Relaxed structures from a DFT study of the reaction Zn(CH3)2(g) → ZnCH3* + CH3* (dissociative adsorption; ZnCH3 goes to the P atom and CH3 to the In atom) at the two atoms of one dimer (bare In and bare P) on clean InP(001)-2×4 with mixed dimers

They can include metastable forms and reference structures, such as a clean host or a free molecule. Learned potentials proposed many of the starting structures, and made any amorphous part.

A slab (C2H30In50P50Zn), relaxed in r2SCAN+rVV10 with the first 56 atoms held:
133
Lattice="16.6476 0 0 0 16.6476 0 0 0 27.5" pbc="T T F"
H 0.994 0 6
H 3.168 0 6
H 7.33 0 6
H 9.317 0 6
H 11.492 0 6
H 15.654 0 6
H 3.168 4.162 6
H 5.155 4.162 6
H 7.33 4.162 6
H 11.492 4.162 6
H 13.479 4.162 6
H 15.654 4.162 6
H 0.994 8.324 6
H 3.168 8.324 6
H 7.33 8.324 6
H 9.317 8.324 6
H 11.492 8.324 6
H 15.654 8.324 6
H 3.168 12.486 6
H 5.155 12.486 6
H 7.33 12.486 6
H 11.492 12.486 6
H 13.479 12.486 6
H 15.654 12.486 6
P 2.081 0 6.929
P 6.243 0 6.929
P 10.405 0 6.929
P 14.567 0 6.929
P 2.081 4.162 6.929
P 6.243 4.162 6.929
P 10.405 4.162 6.929
P 14.567 4.162 6.929
P 2.081 8.324 6.929
P 6.243 8.324 6.929
P 10.405 8.324 6.929
P 14.567 8.324 6.929
P 2.081 12.486 6.929
P 6.243 12.486 6.929
P 10.405 12.486 6.929
P 14.567 12.486 6.929
In 2.081 2.081 8.4
In 6.243 2.081 8.4
In 10.405 2.081 8.4
In 14.567 2.081 8.4
In 2.081 6.243 8.4
In 6.243 6.243 8.4
In 10.405 6.243 8.4
In 14.567 6.243 8.4
In 2.081 10.405 8.4
In 6.243 10.405 8.4
In 10.405 10.405 8.4
In 14.567 10.405 8.4
In 2.081 14.567 8.4
In 6.243 14.567 8.4
In 10.405 14.567 8.4
In 14.567 14.567 8.4
P 4.172 2.065 9.845
P 12.515 2.069 9.843
P 8.342 6.198 9.832
P 12.514 10.393 9.849
P 8.342 14.521 9.834
P 0.023 2.111 9.925
P 8.343 2.152 9.867
P 0.022 6.203 9.943
P 4.172 6.244 9.859
P 12.515 6.256 9.86
P 0.022 10.438 9.926
P 4.173 10.394 9.85
P 8.343 10.475 9.871
P 0.023 14.529 9.945
P 4.172 14.572 9.859
P 12.516 14.581 9.86
In 8.378 8.317 11.235
In 8.377 16.644 11.235
In 4.223 0.005 11.304
In 12.647 0.015 11.306
In 4.211 4.141 11.326
In 12.506 4.149 11.318
In 4.222 8.326 11.299
In 12.638 8.334 11.308
In 4.215 12.474 11.332
In 12.503 12.478 11.322
In 0.052 0.007 11.421
In 8.41 4.203 11.399
In 0.046 8.329 11.411
In 8.409 12.528 11.406
In 0.089 4.144 11.498
In 0.092 12.472 11.502
P 10.493 16.591 12.644
P 6.317 8.236 12.705
P 10.487 8.256 12.658
P 6.319 16.573 12.707
P 6.311 4.2 12.836
P 6.313 12.538 12.847
P 2.182 0.052 12.932
P 14.559 4.095 12.94
P 10.458 4.209 12.879
P 2.173 8.375 12.923
P 14.559 12.429 12.943
P 10.458 12.543 12.887
P 14.628 0.055 12.99
P 2.204 4.092 13
P 14.628 8.377 12.987
P 2.207 12.43 13.007
In 13.577 6.243 13.934
In 3.199 6.26 13.931
In 13.562 14.576 13.945
In 3.226 14.591 13.953
In 3.446 2.04 14.132
In 13.338 2.061 14.133
In 3.428 10.367 14.116
In 13.352 10.393 14.122
In 6.478 2.013 14.17
In 10.302 1.995 14.162
In 6.431 10.334 14.153
In 10.341 10.323 14.158
In 6.008 6.259 14.44
In 10.764 6.303 14.428
In 10.746 14.648 14.434
In 6.041 14.6 14.466
In 8.377 7.383 15.477
In 8.393 15.76 15.5
P 8.393 1.659 15.834
P 8.384 9.948 15.773
H 5.706 12.308 16.417
H 10.606 12.467 16.54
Zn 8.151 12.224 17.21
C 6.214 12.301 17.388
C 10.044 12.598 17.47
H 10.253 13.603 17.846
H 5.857 11.414 17.923
H 5.876 13.185 17.935
H 10.448 11.878 18.191

A slab (C2H30In50P50Zn), relaxed in r2SCAN+rVV10 with the first 56 atoms held:
133
Lattice="16.6476 0 0 0 16.6476 0 0 0 27.5" pbc="T T F"
H 0.994 0 6
H 3.168 0 6
H 7.33 0 6
H 9.317 0 6
H 11.492 0 6
H 15.654 0 6
H 3.168 4.162 6
H 5.155 4.162 6
H 7.33 4.162 6
H 11.492 4.162 6
H 13.479 4.162 6
H 15.654 4.162 6
H 0.994 8.324 6
H 3.168 8.324 6
H 7.33 8.324 6
H 9.317 8.324 6
H 11.492 8.324 6
H 15.654 8.324 6
H 3.168 12.486 6
H 5.155 12.486 6
H 7.33 12.486 6
H 11.492 12.486 6
H 13.479 12.486 6
H 15.654 12.486 6
P 2.081 0 6.929
P 6.243 0 6.929
P 10.405 0 6.929
P 14.567 0 6.929
P 2.081 4.162 6.929
P 6.243 4.162 6.929
P 10.405 4.162 6.929
P 14.567 4.162 6.929
P 2.081 8.324 6.929
P 6.243 8.324 6.929
P 10.405 8.324 6.929
P 14.567 8.324 6.929
P 2.081 12.486 6.929
P 6.243 12.486 6.929
P 10.405 12.486 6.929
P 14.567 12.486 6.929
In 2.081 2.081 8.4
In 6.243 2.081 8.4
In 10.405 2.081 8.4
In 14.567 2.081 8.4
In 2.081 6.243 8.4
In 6.243 6.243 8.4
In 10.405 6.243 8.4
In 14.567 6.243 8.4
In 2.081 10.405 8.4
In 6.243 10.405 8.4
In 10.405 10.405 8.4
In 14.567 10.405 8.4
In 2.081 14.567 8.4
In 6.243 14.567 8.4
In 10.405 14.567 8.4
In 14.567 14.567 8.4
P 8.342 6.19 9.83
P 8.342 14.525 9.83
P 0.023 2.122 9.931
P 4.174 2.078 9.851
P 8.344 2.142 9.869
P 12.513 2.074 9.85
P 0.023 6.204 9.947
P 4.171 6.245 9.852
P 12.516 6.25 9.853
P 0.022 10.43 9.927
P 4.173 10.387 9.852
P 12.515 10.383 9.853
P 8.343 10.464 9.868
P 0.023 14.534 9.943
P 4.171 14.581 9.857
P 12.516 14.588 9.858
In 8.376 8.307 11.238
In 8.377 16.638 11.244
In 4.224 0.015 11.304
In 12.639 0.019 11.311
In 4.211 4.157 11.338
In 12.509 4.158 11.329
In 4.213 8.315 11.303
In 12.647 8.316 11.309
In 4.21 12.478 11.313
In 12.507 12.48 11.305
In 0.049 0.014 11.417
In 8.411 4.194 11.399
In 0.05 8.325 11.429
In 8.411 12.522 11.382
In 0.091 4.153 11.523
In 0.091 12.471 11.484
P 10.489 8.221 12.643
P 6.314 8.217 12.695
P 6.316 16.581 12.716
P 10.489 16.586 12.665
P 6.318 4.226 12.842
P 6.314 12.551 12.817
P 2.179 0.062 12.931
P 10.455 4.228 12.885
P 2.182 8.324 12.939
P 14.564 12.438 12.932
P 10.456 12.554 12.862
P 14.627 0.06 12.991
P 2.22 4.134 13.017
P 14.548 4.129 12.957
P 14.623 8.324 12.997
P 2.2 12.44 12.994
In 3.217 14.601 13.939
In 13.567 14.58 13.941
In 13.456 6.233 14.024
In 3.333 6.255 14.028
In 3.436 2.069 14.116
In 13.347 2.086 14.118
In 6.341 10.333 14.081
In 10.44 10.312 14.075
In 3.374 10.35 14.06
In 13.41 10.368 14.062
In 6.461 2.035 14.172
In 10.318 2.012 14.165
In 6.03 14.598 14.446
In 10.751 14.634 14.439
In 6.226 6.296 14.483
In 10.567 6.332 14.472
In 8.383 15.775 15.481
P 8.391 9.81 15.581
P 8.391 1.666 15.826
In 8.397 7.106 16.142
Zn 8.407 11.499 17.014
H 7.532 13.599 18.082
H 9.305 13.6 18.062
C 8.421 12.982 18.232
C 8.398 7.067 18.315
H 8.471 6.038 18.666
H 7.476 7.51 18.691
H 9.25 7.635 18.689
H 8.433 12.644 19.27

A slab (C2H30In50P50Zn), relaxed in r2SCAN+rVV10 with the first 56 atoms held:
133
Lattice="16.6476 0 0 0 16.6476 0 0 0 27.5" pbc="T T F"
H 0.994 0 6
H 3.168 0 6
H 7.33 0 6
H 9.317 0 6
H 11.492 0 6
H 15.654 0 6
H 3.168 4.162 6
H 5.155 4.162 6
H 7.33 4.162 6
H 11.492 4.162 6
H 13.479 4.162 6
H 15.654 4.162 6
H 0.994 8.324 6
H 3.168 8.324 6
H 7.33 8.324 6
H 9.317 8.324 6
H 11.492 8.324 6
H 15.654 8.324 6
H 3.168 12.486 6
H 5.155 12.486 6
H 7.33 12.486 6
H 11.492 12.486 6
H 13.479 12.486 6
H 15.654 12.486 6
P 2.081 0 6.929
P 6.243 0 6.929
P 10.405 0 6.929
P 14.567 0 6.929
P 2.081 4.162 6.929
P 6.243 4.162 6.929
P 10.405 4.162 6.929
P 14.567 4.162 6.929
P 2.081 8.324 6.929
P 6.243 8.324 6.929
P 10.405 8.324 6.929
P 14.567 8.324 6.929
P 2.081 12.486 6.929
P 6.243 12.486 6.929
P 10.405 12.486 6.929
P 14.567 12.486 6.929
In 2.081 2.081 8.4
In 6.243 2.081 8.4
In 10.405 2.081 8.4
In 14.567 2.081 8.4
In 2.081 6.243 8.4
In 6.243 6.243 8.4
In 10.405 6.243 8.4
In 14.567 6.243 8.4
In 2.081 10.405 8.4
In 6.243 10.405 8.4
In 10.405 10.405 8.4
In 14.567 10.405 8.4
In 2.081 14.567 8.4
In 6.243 14.567 8.4
In 10.405 14.567 8.4
In 14.567 14.567 8.4
P 4.173 2.067 9.847
P 12.514 2.07 9.847
P 8.342 6.199 9.833
P 4.172 10.396 9.846
P 12.515 10.39 9.847
P 8.341 14.519 9.834
P 0.022 2.115 9.927
P 8.343 2.145 9.869
P 0.023 6.205 9.944
P 4.171 6.247 9.858
P 12.516 6.257 9.858
P 0.023 10.436 9.925
P 8.343 10.467 9.871
P 0.024 14.531 9.944
P 4.173 14.571 9.861
P 12.516 14.584 9.859
In 8.384 8.313 11.248
In 8.378 16.637 11.241
In 4.225 0.006 11.304
In 12.641 0.014 11.309
In 4.209 4.146 11.326
In 12.506 4.154 11.32
In 4.215 8.332 11.296
In 12.641 8.332 11.31
In 4.22 12.471 11.33
In 12.507 12.478 11.313
In 0.049 0.009 11.419
In 8.415 4.201 11.395
In 0.04 8.33 11.418
In 8.411 12.52 11.399
In 0.083 4.149 11.504
In 0.092 12.471 11.496
P 6.308 8.244 12.696
P 10.496 8.252 12.66
P 6.317 16.57 12.715
P 10.49 16.584 12.661
P 6.313 4.203 12.83
P 6.318 12.523 12.846
P 2.181 0.055 12.93
P 14.553 4.11 12.946
P 10.459 4.22 12.88
P 2.173 8.372 12.926
P 14.563 12.43 12.937
P 10.462 12.538 12.873
P 14.627 0.056 12.99
P 2.205 4.101 13.002
P 14.625 8.365 12.993
P 2.207 12.43 13.001
In 3.219 6.262 13.938
In 3.221 14.593 13.942
In 13.568 14.573 13.941
In 13.537 6.246 13.963
In 3.443 2.047 14.127
In 13.343 2.07 14.125
In 3.419 10.365 14.111
In 13.358 10.388 14.106
In 6.473 2.019 14.17
In 10.311 2.005 14.161
In 6.424 10.321 14.167
In 10.359 10.321 14.154
In 6.038 6.275 14.415
In 10.705 6.32 14.444
In 10.751 14.626 14.434
In 6.037 14.587 14.455
In 8.39 15.769 15.479
In 8.338 7.305 15.642
P 8.394 1.662 15.827
P 8.408 9.956 15.764
H 11.927 9.216 17.404
Zn 9.476 8.704 17.734
H 11.094 10.643 18.022
H 8.382 6.173 18.129
C 11.175 9.559 18.119
H 7.114 7.414 18.179
C 8.184 7.236 18.285
H 11.536 9.323 19.122
H 8.421 7.405 19.345
